Relaxed structures: Cs2SiF2Br2Cl2

In Cs2SiF2Br2Cl2, a fraction x of the Cs atoms was replaced by K. Every composition used one cell of 9 atoms with 2 of these sites, and the atoms and the lattice relaxed.

Cs2SiF2Br2Cl2 (Fmmm), relaxed in PBEsol (GPAW):
{"group": "Fmmm", "cell": {"a": 9.956, "b": 10.041, "c": 10.528}, "sites": [["Br", "8g", 0.2453, 0, 0], ["Cl", "8i", 0, 0, 0.2132], ["Cs", "8f", 0.25, 0.25, 0.25], ["F", "8h", 0, 0.1665, 0], ["Si", "4a", 0, 0, 0]]}

Cs2SiF2Br2Cl2 (Fmmm), relaxed in r2SCAN (VASP):
{"group": "Fmmm", "cell": {"a": 9.937, "b": 10.236, "c": 10.633}, "sites": [["Br", "8g", 0.2471, 0, 0], ["Cl", "8i", 0, 0, 0.2106], ["Cs", "8f", 0.25, 0.25, 0.25], ["F", "8h", 0, 0.1617, 0], ["Si", "4a", 0, 0, 0]]}

CsKSiF2Br2Cl2 (F222), relaxed in PBEsol (GPAW):
{"group": "F222", "cell": {"a": 9.577, "b": 9.849, "c": 10.383}, "sites": [["Br", "8f", 0, 0.2477, 0], ["Cl", "8g", 0, 0, 0.2163], ["Cs", "4d", 0.25, 0.25, 0.75], ["F", "8e", 0.1743, 0, 0], ["K", "4c", 0.25, 0.25, 0.25], ["Si", "4a", 0, 0, 0]]}

CsKSiF2Br2Cl2 (F222), relaxed in r2SCAN (VASP):
{"group": "F222", "cell": {"a": 9.674, "b": 9.868, "c": 10.494}, "sites": [["Br", "8f", 0, 0.2485, 0], ["Cl", "8g", 0, 0, 0.2137], ["Cs", "4d", 0.25, 0.25, 0.75], ["F", "8e", 0.1707, 0, 0], ["K", "4c", 0.25, 0.25, 0.25], ["Si", "4a", 0, 0, 0]]}

K2SiF2Br2Cl2 (Fmmm), relaxed in PBEsol (GPAW):
{"group": "Fmmm", "cell": {"a": 8.849, "b": 9.717, "c": 10.155}, "sites": [["Br", "8h", 0, 0.2495, 0.5], ["Cl", "8i", 0, 0, 0.2213], ["F", "8g", 0.1882, 0, 0], ["K", "8f", 0.25, 0.25, 0.25], ["Si", "4a", 0, 0, 0]]}

K2SiF2Br2Cl2 (Fmmm), relaxed in r2SCAN (VASP):
{"group": "Fmmm", "cell": {"a": 8.84, "b": 9.742, "c": 10.254}, "sites": [["Br", "8h", 0, 0.2491, 0.5], ["Cl", "8i", 0, 0, 0.2191], ["F", "8g", 0.1862, 0, 0], ["K", "8f", 0.25, 0.25, 0.25], ["Si", "4a", 0, 0, 0]]}
